Relaxed point defects in CaTa2O4 (Pbcm)

Each is one defect in a periodic cell, named by the atoms that it adds and removes. Nearby atoms may have rearranged, and its site needn't be the most stable one. Unless it was free, the lattice is the bulk crystal's, which may come from another functional.

Ca in place of one Ta atom (Ca17O64Ta31, charge -2, atomic moments summing to 0.7 μB), loosely relaxed in r2SCAN:
112
Lattice="-11.6335 0 0 -5.8168 10.126 0 0 0 -11.8987" pbc="T T T"
Ca -10.517 1.272 -11.879
Ca -4.753 1.272 -11.889
Ca -12.695 3.788 -11.879
Ca -4.744 6.315 -11.876
Ca -12.727 8.856 -11.89
Ca -6.881 8.851 -11.881
Ca -6.936 3.799 -11.822
O -6.497 0.312 -10.297
O -0.694 0.346 -10.288
O -8.02 2.697 -10.25
O -10.973 2.869 -10.293
O -5.127 2.873 -10.284
O -12.364 5.419 -10.294
O -6.367 5.465 -10.332
O -10.977 7.962 -10.302
O -5.11 7.963 -10.305
O -9.444 0.295 -10.224
O -3.621 0.344 -10.222
O -2.211 2.866 -10.22
O -3.581 5.413 -10.227
O -9.571 5.466 -10.238
O -13.843 7.93 -10.228
O -8.024 7.956 -10.219
Ta -12.377 2.019 -8.931
Ta -9.455 2.007 -8.931
Ta -6.571 1.971 -8.931
Ta -3.646 2.039 -8.931
Ta -13.82 4.572 -8.931
Ta -10.924 4.565 -8.93
Ca -8.009 4.59 -8.932
Ta -5.042 4.576 -8.931
Ta -15.266 7.106 -8.93
Ta -12.384 7.088 -8.93
Ta -9.469 7.11 -8.93
Ta -6.546 7.103 -8.931
Ta -16.718 9.604 -8.93
Ta -13.824 9.615 -8.93
Ta -10.899 9.605 -8.93
Ta -8.009 9.633 -8.93
O -9.443 0.296 -7.636
O -6.496 0.313 -7.565
O -3.621 0.345 -7.639
O -0.694 0.347 -7.572
O -8.019 2.698 -7.613
O -10.972 2.869 -7.569
O -5.127 2.874 -7.579
O -2.211 2.867 -7.641
O -12.364 5.419 -7.567
O -3.581 5.413 -7.634
O -9.569 5.465 -7.623
O -13.842 7.93 -7.632
O -10.977 7.962 -7.557
O -8.024 7.956 -7.642
O -5.11 7.962 -7.556
O -6.367 5.464 -7.53
Ca -10.521 1.271 -5.983
Ca -4.756 1.274 -5.973
Ca -12.697 3.789 -5.982
Ca -6.94 3.799 -6.042
Ca -4.744 6.314 -5.985
Ca -10.597 6.359 -5.96
Ca -12.723 8.856 -5.972
Ca -6.88 8.85 -5.98
O -12.316 2.188 -4.331
O -9.428 2.196 -4.265
O -6.499 2.198 -4.336
O -3.613 2.189 -4.269
O -13.822 4.718 -4.27
O -10.938 4.72 -4.327
O -8.003 4.721 -4.268
O -5.114 4.721 -4.321
O -15.246 7.255 -4.266
O -12.323 7.254 -4.327
O -9.429 7.257 -4.264
O -6.499 7.252 -4.326
O -16.751 9.788 -4.329
O -13.827 9.79 -4.269
O -10.938 9.785 -4.33
O -8.005 9.783 -4.27
Ta -9.442 0.498 -2.982
Ta -6.55 0.517 -2.982
Ta -3.624 0.494 -2.982
Ta -0.731 0.511 -2.982
Ta -10.89 3.044 -2.982
Ta -7.987 3.031 -2.982
Ta -5.074 3.045 -2.982
Ta -2.176 3.024 -2.982
Ta -12.367 5.572 -2.982
Ta -9.44 5.559 -2.982
Ta -6.546 5.572 -2.981
Ta -3.623 5.559 -2.981
Ta -13.813 8.092 -2.982
Ta -10.891 8.108 -2.982
Ta -7.992 8.089 -2.981
Ta -5.071 8.106 -2.981
O -9.428 2.196 -1.699
O -3.613 2.188 -1.695
O -13.821 4.718 -1.693
O -8.003 4.721 -1.695
O -15.245 7.257 -1.696
O -9.429 7.258 -1.698
O -13.827 9.791 -1.696
O -8.005 9.784 -1.693
O -12.315 2.188 -1.633
O -6.499 2.197 -1.629
O -10.938 4.72 -1.636
O -5.114 4.721 -1.641
O -12.323 7.255 -1.636
O -6.499 7.253 -1.636
O -16.75 9.79 -1.634
O -10.938 9.786 -1.634
Ca -10.598 6.36 -0.003

Ca in place of one O atom (Ca17O63Ta32, charge +2), loosely relaxed in r2SCAN:
112
Lattice="-11.6335 0 0 -5.8168 10.126 0 0 0 -11.8987" pbc="T T T"
Ca -10.764 1.009 -11.881
Ca -4.649 1.151 -11.883
Ca -12.909 3.819 -11.897
Ca -6.386 3.787 -11.89
Ca -10.789 6.557 -11.897
Ca -7.029 8.767 -11.892
Ca -12.835 8.959 -11.889
O -6.486 0.344 -10.251
O -0.723 0.317 -10.265
O -5.063 2.846 -10.266
O -7.967 2.896 -10.313
O -12.334 5.415 -10.274
O -9.479 5.444 -10.288
O -6.483 5.427 -10.286
O -5.133 7.955 -10.267
O -9.417 0.338 -10.23
O -3.601 0.32 -10.156
O -2.202 2.838 -10.178
O -3.607 5.398 -10.218
O -13.835 7.935 -10.197
O -8.036 7.931 -10.167
O -10.955 7.991 -10.223
Ta -9.438 2.039 -8.954
Ta -7.993 4.582 -8.967
Ta -12.357 2.016 -8.921
Ta -6.54 2.026 -8.936
Ta -3.621 2.03 -8.885
Ta -10.902 4.549 -8.936
Ta -13.811 4.567 -8.918
Ta -5.064 4.557 -8.92
Ta -15.267 7.102 -8.916
Ta -12.379 7.088 -8.902
Ta -9.461 7.106 -8.91
Ta -6.55 7.084 -8.916
Ta -16.706 9.619 -8.923
Ta -13.817 9.637 -8.914
Ta -10.895 9.623 -8.876
Ta -8 9.624 -8.88
O -9.432 0.359 -7.653
O -8.012 2.894 -7.685
O -9.426 5.386 -7.662
O -3.61 0.342 -7.595
O -0.663 0.349 -7.565
O -6.521 0.364 -7.562
O -10.921 2.88 -7.574
O -5.135 2.89 -7.574
O -2.177 2.877 -7.629
O -12.319 5.397 -7.573
O -6.512 5.398 -7.596
O -3.611 5.403 -7.64
O -13.843 7.937 -7.632
O -8.013 7.911 -7.619
O -5.125 7.938 -7.576
O -10.95 7.928 -7.547
Ca -4.749 6.313 -5.961
Ca -10.527 1.277 -5.948
Ca -4.761 1.279 -5.939
Ca -12.696 3.791 -5.944
Ca -6.953 3.807 -5.943
Ca -10.525 6.304 -5.936
Ca -12.712 8.85 -5.945
Ca -6.893 8.865 -5.938
O -12.324 2.189 -4.303
O -6.527 2.194 -4.305
O -3.622 2.188 -4.256
O -13.817 4.718 -4.258
O -10.927 4.715 -4.266
O -5.15 4.711 -4.32
O -12.312 7.235 -4.314
O -6.534 7.225 -4.319
O -15.256 7.253 -4.287
O -16.779 9.79 -4.328
O -13.846 9.801 -4.269
O -10.953 9.778 -4.316
O -8.034 9.775 -4.255
O -9.447 2.204 -4.212
O -8.032 4.704 -4.197
O -9.443 7.226 -4.221
Ta -9.468 0.485 -2.972
Ta -6.566 0.509 -2.977
Ta -3.642 0.489 -2.979
Ta -0.76 0.502 -2.976
Ta -5.079 3.034 -2.978
Ta -2.192 3.023 -2.975
Ta -12.376 5.574 -2.954
Ta -3.633 5.561 -3.006
Ta -13.824 8.093 -3.003
Ta -10.904 8.103 -2.965
Ta -8.011 8.081 -2.966
Ta -5.094 8.093 -3.005
Ta -10.919 3.031 -2.937
Ta -7.996 3.007 -2.926
Ta -9.447 5.556 -2.913
Ta -6.555 5.565 -2.949
O -3.625 2.193 -1.684
O -13.866 4.746 -1.711
O -15.248 7.267 -1.731
O -16.782 9.724 -1.658
O -13.864 9.783 -1.715
O -8.034 9.784 -1.686
O -12.353 2.179 -1.603
O -9.478 2.15 -1.59
O -6.49 2.163 -1.61
O -7.971 4.684 -1.566
O -5.076 4.744 -1.628
O -6.5 7.244 -1.63
O -12.362 7.28 -1.614
O -9.44 7.264 -1.647
O -10.96 9.771 -1.631
O -10.947 4.713 -1.505
Ca -9.371 3.81 -0.007
Ca -4.662 6.435 -0.002

Ca in place of one O atom (Ca17O63Ta32, charge -2), loosely relaxed in r2SCAN:
112
Lattice="-11.6335 0 0 -5.8168 10.126 0 0 0 -11.8987" pbc="T T T"
Ca -4.664 1.204 -11.868
Ca -12.853 3.818 -11.871
Ca -6.532 3.808 -11.869
Ca -4.663 6.391 -11.873
Ca -12.82 8.956 -11.868
Ca -10.729 0.977 -11.812
Ca -10.78 6.474 -11.848
Ca -9.584 3.641 -11.69
O -0.68 0.25 -10.307
O -6.448 0.353 -10.252
O -7.932 2.885 -10.286
O -5.055 2.881 -10.282
O -6.462 5.437 -10.277
O -12.366 5.526 -10.261
O -9.433 5.477 -10.269
O -5.097 7.942 -10.27
O -9.339 0.265 -10.217
O -3.569 0.337 -10.183
O -2.243 2.898 -10.227
O -3.589 5.43 -10.199
O -13.81 7.948 -10.18
O -8.002 7.941 -10.171
O -10.927 8.008 -10.231
Ta -12.209 2.093 -9.119
Ta -9.409 2 -8.946
Ta -6.498 2.044 -8.918
Ta -3.574 2.056 -8.904
Ta -13.773 4.601 -8.915
Ta -10.904 4.589 -8.927
Ta -7.996 4.578 -8.933
Ta -5.04 4.569 -8.909
Ta -15.244 7.113 -8.89
Ta -12.355 7.121 -8.877
Ta -9.421 7.128 -8.895
Ta -6.521 7.095 -8.902
Ta -16.659 9.619 -8.909
Ta -13.775 9.638 -8.883
Ta -10.849 9.64 -8.879
Ta -7.946 9.66 -8.898
O -2.139 2.901 -7.67
O -9.39 0.309 -7.599
O -3.556 0.367 -7.601
O -0.626 0.356 -7.576
O -10.906 2.896 -7.605
O -7.947 2.918 -7.642
O -9.344 5.43 -7.612
O -6.477 5.414 -7.559
O -3.588 5.413 -7.615
O -13.82 7.949 -7.587
O -7.976 7.947 -7.61
O -6.463 0.379 -7.529
O -5.087 2.913 -7.544
O -12.337 5.457 -7.523
O -5.104 7.943 -7.532
O -10.907 7.967 -7.519
Ca -10.558 1.285 -6.007
Ca -4.758 1.271 -5.974
Ca -12.706 3.786 -5.992
Ca -10.555 6.279 -5.975
Ca -4.763 6.303 -5.97
Ca -6.852 8.888 -5.96
Ca -6.927 3.825 -5.939
Ca -12.685 8.866 -5.935
O -16.797 9.781 -4.355
O -12.357 2.178 -4.348
O -6.548 2.182 -4.31
O -3.657 2.185 -4.272
O -13.851 4.711 -4.284
O -10.959 4.705 -4.292
O -5.174 4.702 -4.322
O -15.281 7.242 -4.288
O -12.343 7.229 -4.316
O -6.551 7.21 -4.336
O -13.864 9.784 -4.269
O -10.977 9.77 -4.328
O -8.059 9.758 -4.282
O -9.471 2.187 -4.236
O -8.06 4.689 -4.209
O -9.477 7.208 -4.234
Ta -9.498 0.477 -2.981
Ta -6.591 0.501 -2.971
Ta -3.669 0.48 -2.989
Ta -0.785 0.5 -3.003
Ta -10.951 3.016 -2.962
Ta -5.113 3.03 -2.975
Ta -2.216 3.014 -3
Ta -3.662 5.548 -3.005
Ta -12.406 5.557 -2.966
Ta -13.851 8.081 -2.994
Ta -10.933 8.09 -2.96
Ta -8.04 8.064 -2.981
Ta -5.123 8.089 -3.012
Ta -8.035 2.995 -2.927
Ta -9.483 5.532 -2.918
Ta -6.595 5.554 -2.949
O -12.398 2.165 -1.673
O -3.642 2.183 -1.698
O -13.883 4.723 -1.729
O -15.28 7.253 -1.725
O -16.813 9.727 -1.684
O -13.891 9.77 -1.701
O -8.049 9.772 -1.699
O -9.517 2.14 -1.619
O -6.516 2.156 -1.599
O -10.977 4.7 -1.551
O -8.031 4.665 -1.576
O -5.114 4.736 -1.623
O -9.47 7.246 -1.647
O -6.523 7.236 -1.633
O -12.384 7.258 -1.606
O -10.977 9.771 -1.614
Ca -7.011 8.771 -0.003

Ca in place of one O atom (Ca17O63Ta32, charge +1, atomic moments summing to 0.6 μB), loosely relaxed in r2SCAN:
112
Lattice="-11.6335 0 0 -5.8168 10.126 0 0 0 -11.8987" pbc="T T T"
Ca -4.646 1.162 -11.878
Ca -12.915 3.827 -11.891
Ca -6.431 3.786 -11.881
Ca -4.669 6.421 -11.892
Ca -10.792 6.524 -11.892
Ca -7.006 8.787 -11.889
Ca -12.837 8.956 -11.881
Ca -10.773 1.081 -11.831
Ca -9.435 3.748 -11.836
O -0.711 0.311 -10.269
O -5.058 2.848 -10.269
O -7.939 2.882 -10.296
O -12.366 5.449 -10.281
O -9.458 5.445 -10.296
O -6.475 5.423 -10.282
O -5.124 7.947 -10.264
O -9.394 0.307 -10.224
O -6.47 0.337 -10.248
O -3.59 0.318 -10.163
O -2.22 2.842 -10.19
O -3.608 5.4 -10.214
O -13.829 7.929 -10.193
O -8.022 7.93 -10.172
O -10.946 7.986 -10.231
Ta -12.336 2.033 -8.957
Ta -10.915 4.536 -8.977
Ta -7.987 4.57 -8.96
Ta -9.409 2.013 -8.941
Ta -6.522 2.021 -8.926
Ta -3.609 2.028 -8.887
Ta -13.808 4.567 -8.922
Ta -5.057 4.554 -8.916
Ta -15.262 7.097 -8.909
Ta -12.37 7.085 -8.902
Ta -9.452 7.099 -8.917
Ta -6.543 7.08 -8.913
Ta -16.688 9.616 -8.918
Ta -13.804 9.625 -8.904
Ta -10.878 9.615 -8.879
Ta -7.986 9.623 -8.884
O -7.979 2.903 -7.668
O -9.422 5.378 -7.673
O -9.42 0.32 -7.628
O -3.594 0.338 -7.595
O -0.653 0.347 -7.568
O -6.497 0.354 -7.554
O -10.915 2.88 -7.592
O -5.117 2.888 -7.563
O -2.163 2.873 -7.639
O -12.311 5.393 -7.583
O -6.502 5.399 -7.585
O -3.604 5.399 -7.631
O -13.832 7.924 -7.621
O -8.007 7.908 -7.618
O -5.122 7.933 -7.564
O -10.936 7.923 -7.548
Ca -10.535 1.275 -5.962
Ca -12.692 3.794 -5.96
Ca -10.516 6.297 -5.954
Ca -4.747 6.313 -5.96
Ca -4.76 1.272 -5.949
Ca -6.94 3.815 -5.938
Ca -12.712 8.854 -5.944
Ca -6.888 8.867 -5.943
O -12.333 2.19 -4.316
O -6.533 2.196 -4.305
O -3.635 2.192 -4.262
O -13.83 4.726 -4.273
O -10.934 4.721 -4.282
O -5.159 4.717 -4.316
O -12.321 7.242 -4.319
O -6.538 7.233 -4.312
O -15.27 7.263 -4.281
O -16.785 9.793 -4.323
O -13.854 9.803 -4.266
O -10.96 9.781 -4.319
O -8.039 9.775 -4.257
O -9.454 2.202 -4.218
O -8.035 4.709 -4.198
O -9.448 7.23 -4.226
Ta -9.477 0.489 -2.966
Ta -6.573 0.512 -2.976
Ta -3.649 0.493 -2.98
Ta -0.768 0.51 -2.976
Ta -5.089 3.038 -2.976
Ta -2.201 3.029 -2.988
Ta -12.384 5.579 -2.967
Ta -3.642 5.567 -3.005
Ta -13.832 8.097 -2.999
Ta -10.912 8.106 -2.967
Ta -8.019 8.084 -2.962
Ta -5.102 8.103 -2.991
Ta -10.928 3.036 -2.95
Ta -8.008 3.011 -2.927
Ta -9.454 5.557 -2.919
Ta -6.565 5.57 -2.942
O -3.63 2.198 -1.689
O -13.868 4.751 -1.726
O -15.254 7.27 -1.721
O -9.454 7.264 -1.65
O -13.866 9.787 -1.711
O -8.042 9.789 -1.683
O -12.372 2.19 -1.629
O -9.488 2.156 -1.603
O -6.498 2.165 -1.609
O -7.997 4.68 -1.566
O -5.087 4.743 -1.623
O -6.509 7.248 -1.62
O -12.366 7.279 -1.617
O -16.791 9.75 -1.642
O -10.965 9.777 -1.63
O -10.949 4.724 -1.548

Ca in place of one O atom (Ca17O63Ta32, charge -1, atomic moments summing to 0.6 μB), loosely relaxed in r2SCAN:
112
Lattice="-11.6335 0 0 -5.8168 10.126 0 0 0 -11.8987" pbc="T T T"
Ca -4.66 1.188 -11.863
Ca -12.844 3.82 -11.878
Ca -6.522 3.796 -11.872
Ca -4.68 6.391 -11.87
Ca -12.821 8.956 -11.869
Ca -10.716 1 -11.809
Ca -10.779 6.479 -11.849
Ca -9.573 3.655 -11.699
O -0.675 0.269 -10.3
O -7.922 2.881 -10.289
O -5.049 2.87 -10.281
O -6.456 5.433 -10.281
O -12.371 5.524 -10.269
O -9.418 5.483 -10.281
O -5.093 7.948 -10.27
O -9.338 0.265 -10.217
O -6.443 0.348 -10.249
O -3.56 0.332 -10.181
O -2.224 2.883 -10.225
O -3.586 5.424 -10.207
O -13.805 7.945 -10.179
O -7.994 7.943 -10.17
O -10.921 8.007 -10.23
Ta -12.236 2.075 -9.078
Ta -9.407 2.002 -8.953
Ta -10.902 4.592 -8.951
Ta -6.496 2.038 -8.919
Ta -3.567 2.05 -8.904
Ta -13.773 4.595 -8.922
Ta -7.988 4.574 -8.942
Ta -5.035 4.564 -8.914
Ta -15.24 7.109 -8.894
Ta -12.349 7.116 -8.881
Ta -9.417 7.123 -8.9
Ta -6.515 7.094 -8.906
Ta -16.653 9.618 -8.908
Ta -13.771 9.633 -8.885
Ta -10.842 9.637 -8.879
Ta -7.942 9.653 -8.893
O -7.948 2.917 -7.653
O -2.129 2.894 -7.67
O -9.385 0.313 -7.605
O -3.551 0.363 -7.601
O -0.622 0.355 -7.568
O -10.903 2.897 -7.616
O -5.083 2.904 -7.555
O -9.348 5.418 -7.628
O -6.474 5.409 -7.568
O -3.583 5.407 -7.619
O -13.815 7.942 -7.592
O -7.971 7.939 -7.613
O -6.459 0.373 -7.535
O -12.329 5.443 -7.537
O -5.099 7.94 -7.536
O -10.901 7.959 -7.525
Ca -10.554 1.285 -6.005
Ca -4.758 1.267 -5.977
Ca -12.71 3.795 -5.985
Ca -10.541 6.279 -5.98
Ca -4.757 6.298 -5.972
Ca -6.858 8.882 -5.955
Ca -6.938 3.825 -5.94
Ca -12.69 8.865 -5.935
O -12.36 2.182 -4.337
O -6.557 2.185 -4.306
O -3.664 2.184 -4.27
O -13.856 4.715 -4.277
O -10.96 4.712 -4.284
O -5.182 4.706 -4.315
O -15.289 7.245 -4.279
O -12.348 7.235 -4.311
O -6.561 7.214 -4.324
O -16.801 9.783 -4.343
O -13.869 9.786 -4.265
O -10.983 9.774 -4.323
O -8.065 9.76 -4.276
O -9.476 2.191 -4.229
O -8.064 4.696 -4.201
O -9.481 7.214 -4.229
Ta -9.5 0.479 -2.978
Ta -6.595 0.503 -2.973
Ta -3.671 0.482 -2.988
Ta -0.791 0.499 -2.998
Ta -10.954 3.021 -2.959
Ta -5.117 3.027 -2.976
Ta -2.224 3.016 -2.997
Ta -12.41 5.565 -2.964
Ta -3.666 5.55 -2.999
Ta -13.856 8.084 -2.992
Ta -10.937 8.093 -2.961
Ta -8.045 8.07 -2.975
Ta -5.128 8.088 -3.003
Ta -8.036 3.001 -2.927
Ta -9.484 5.542 -2.916
Ta -6.596 5.556 -2.942
O -12.404 2.169 -1.672
O -3.652 2.183 -1.7
O -13.887 4.727 -1.723
O -15.286 7.256 -1.719
O -9.477 7.253 -1.65
O -16.817 9.733 -1.675
O -13.892 9.775 -1.702
O -8.059 9.776 -1.699
O -9.516 2.144 -1.623
O -6.523 2.157 -1.606
O -10.976 4.707 -1.555
O -8.037 4.665 -1.574
O -5.119 4.731 -1.622
O -6.535 7.239 -1.63
O -12.386 7.265 -1.609
O -10.982 9.774 -1.623
Ca -7.011 8.789 0

Ta in place of one Ca atom (Ca15O64Ta33, charge +1, atomic moments summing to 1.5 μB), loosely relaxed in r2SCAN:
112
Lattice="-11.6335 0 0 -5.8168 10.126 0 0 0 -11.8987" pbc="T T T"
Ta -10.627 1.242 -11.875
Ca -4.721 1.263 -11.897
Ca -12.742 3.806 -11.897
Ca -6.87 3.804 -11.894
Ca -4.732 6.332 -11.895
Ca -6.877 8.881 -11.889
O -10.968 2.78 -10.403
O -6.503 0.343 -10.292
O -9.523 0.368 -10.345
O -0.674 0.355 -10.271
O -5.124 2.874 -10.267
O -12.321 5.404 -10.28
O -6.504 5.407 -10.262
O -10.943 7.937 -10.279
O -5.137 7.934 -10.269
O -3.614 0.335 -10.201
O -8.001 2.881 -10.22
O -2.209 2.861 -10.205
O -9.43 5.401 -10.221
O -3.619 5.398 -10.208
O -13.834 7.929 -10.229
O -8.014 7.937 -10.2
Ta -9.453 2.042 -8.972
Ta -10.895 4.551 -8.952
Ta -13.823 9.63 -8.974
Ta -12.378 2.014 -8.927
Ta -6.554 2.019 -8.936
Ta -3.638 2.033 -8.918
Ta -5.076 4.55 -8.918
Ta -13.821 4.566 -8.928
Ta -8.001 4.568 -8.932
Ta -15.269 7.098 -8.932
Ta -12.375 7.083 -8.938
Ta -9.452 7.096 -8.928
Ta -6.555 7.081 -8.917
Ta -16.721 9.606 -8.931
Ta -10.899 9.614 -8.93
Ta -8.008 9.626 -8.915
O -9.432 0.347 -7.689
O -8.031 2.86 -7.664
O -9.443 5.387 -7.652
O -13.834 7.952 -7.668
O -6.53 0.338 -7.603
O -3.624 0.334 -7.635
O -0.679 0.345 -7.572
O -10.935 2.868 -7.606
O -5.137 2.869 -7.575
O -2.194 2.871 -7.641
O -12.315 5.396 -7.596
O -6.512 5.399 -7.573
O -3.611 5.406 -7.638
O -10.956 7.933 -7.585
O -8.02 7.93 -7.634
O -5.122 7.941 -7.576
Ca -10.512 1.265 -5.954
Ca -12.724 8.865 -5.958
Ca -4.725 1.272 -5.94
Ca -12.708 3.794 -5.946
Ca -6.926 3.784 -5.945
Ca -10.538 6.331 -5.948
Ca -4.738 6.323 -5.945
Ca -6.898 8.864 -5.939
O -12.309 2.185 -4.314
O -6.514 2.193 -4.304
O -13.831 4.719 -4.259
O -10.933 4.715 -4.318
O -5.133 4.721 -4.312
O -15.256 7.262 -4.253
O -12.317 7.251 -4.331
O -9.418 7.255 -4.255
O -6.497 7.261 -4.304
O -16.751 9.792 -4.301
O -13.834 9.792 -4.256
O -10.938 9.788 -4.323
O -9.426 2.189 -4.227
O -3.609 2.195 -4.25
O -8.014 4.709 -4.236
O -8 9.791 -4.243
Ta -9.436 0.491 -2.955
Ta -6.549 0.512 -2.969
Ta -3.624 0.496 -2.968
Ta -0.73 0.52 -2.956
Ta -10.893 3.045 -2.96
Ta -5.077 3.042 -2.965
Ta -2.177 3.03 -2.968
Ta -12.367 5.575 -2.979
Ta -9.442 5.558 -2.965
Ta -6.555 5.575 -2.96
Ta -3.628 5.56 -2.973
Ta -13.809 8.088 -2.977
Ta -10.889 8.107 -2.98
Ta -7.992 8.093 -2.96
Ta -5.069 8.106 -2.955
Ta -7.997 3.023 -2.933
O -3.608 2.198 -1.686
O -13.832 4.727 -1.695
O -8.015 4.727 -1.668
O -15.241 7.256 -1.685
O -9.431 7.259 -1.692
O -13.816 9.775 -1.689
O -8.013 9.794 -1.678
O -9.5 2.135 -1.6
O -12.268 2.175 -1.574
O -6.497 2.184 -1.61
O -10.945 4.724 -1.626
O -5.12 4.721 -1.619
O -12.315 7.246 -1.636
O -6.492 7.255 -1.611
O -10.936 9.782 -1.627
O -16.727 9.863 -1.532
Ca -10.543 6.328 -0.01
Ca -12.685 8.852 -0.018

Ta in place of one Ca atom (Ca15O64Ta33, charge +3), loosely relaxed in r2SCAN:
112
Lattice="-11.6335 0 0 -5.8168 10.126 0 0 0 -11.8987" pbc="T T T"
Ca -6.826 3.827 -11.888
Ca -12.789 3.881 -11.891
Ca -10.52 6.338 -11.894
O -9.491 0.406 -10.526
O -0.623 0.388 -10.451
O -10.934 2.773 -10.545
O -6.494 0.341 -10.295
O -5.119 2.876 -10.26
O -12.309 5.418 -10.263
O -6.503 5.416 -10.253
O -10.936 7.932 -10.259
O -5.141 7.923 -10.301
O -3.62 0.332 -10.209
O -7.989 2.901 -10.239
O -2.214 2.875 -10.225
O -9.431 5.412 -10.201
O -3.606 5.399 -10.204
O -13.817 7.929 -10.238
O -8.039 7.924 -10.195
Ta -12.375 2.017 -8.995
Ta -9.444 2.056 -9.028
Ta -10.892 4.559 -8.953
Ta -16.726 9.614 -9.021
Ta -13.818 9.633 -9.007
Ta -8.008 9.634 -8.952
Ta -6.555 2.023 -8.946
Ta -3.628 2.039 -8.932
Ta -13.812 4.566 -8.925
Ta -7.994 4.575 -8.931
Ta -5.071 4.554 -8.917
Ta -15.263 7.106 -8.949
Ta -12.375 7.086 -8.925
Ta -9.449 7.1 -8.906
Ta -6.557 7.086 -8.929
Ta -10.899 9.616 -8.926
O -9.45 0.359 -7.765
O -3.604 0.343 -7.654
O -8.041 2.853 -7.681
O -2.169 2.856 -7.667
O -3.608 5.418 -7.65
O -13.845 7.977 -7.684
O -6.544 0.342 -7.618
O -0.656 0.352 -7.649
O -10.927 2.838 -7.648
O -5.133 2.863 -7.59
O -12.311 5.38 -7.591
O -9.442 5.379 -7.642
O -6.508 5.408 -7.581
O -10.959 7.937 -7.572
O -7.998 7.959 -7.648
O -5.118 7.971 -7.623
Ca -4.747 6.343 -5.964
Ca -6.892 8.91 -5.956
Ca -10.426 1.265 -5.95
Ca -4.713 1.264 -5.949
Ca -12.709 3.749 -5.941
Ca -6.935 3.785 -5.948
Ca -10.56 6.31 -5.935
Ca -12.747 8.873 -5.949
O -6.545 2.19 -4.28
O -10.935 4.684 -4.275
O -5.144 4.718 -4.326
O -12.327 7.248 -4.312
O -15.264 7.274 -4.254
O -6.498 7.277 -4.309
O -16.747 9.817 -4.251
O -10.952 9.792 -4.309
O -12.292 2.178 -4.25
O -3.609 2.187 -4.245
O -13.819 4.696 -4.247
O -8.034 4.682 -4.216
O -9.429 7.238 -4.249
O -13.86 9.804 -4.22
O -7.99 9.8 -4.229
O -9.454 2.173 -4.134
Ta -6.556 0.509 -2.953
Ta -3.632 0.491 -2.966
Ta -5.082 3.041 -2.972
Ta -12.372 5.569 -2.969
Ta -6.558 5.569 -2.972
Ta -3.636 5.556 -2.992
Ta -13.816 8.081 -2.967
Ta -10.887 8.102 -2.98
Ta -8 8.09 -2.973
Ta -9.445 0.474 -2.873
Ta -0.743 0.512 -2.904
Ta -10.911 3.042 -2.877
Ta -8.003 3.024 -2.891
Ta -2.194 3.018 -2.946
Ta -9.451 5.552 -2.949
Ta -5.076 8.097 -2.944
O -3.624 2.198 -1.689
O -13.859 4.731 -1.706
O -8.007 4.73 -1.659
O -15.252 7.242 -1.697
O -9.427 7.257 -1.694
O -13.809 9.755 -1.66
O -8.033 9.782 -1.674
O -6.496 2.19 -1.604
O -10.958 4.732 -1.595
O -5.122 4.723 -1.638
O -12.323 7.24 -1.648
O -6.496 7.237 -1.633
O -10.937 9.78 -1.637
O -12.252 2.135 -1.439
O -9.491 2.121 -1.377
O -16.75 9.88 -1.364
Ta -10.603 1.265 0
Ca -4.727 1.264 0.001
Ca -4.706 6.317 -0.002
Ca -12.641 8.832 -0.012
Ca -6.971 8.78 -0.008
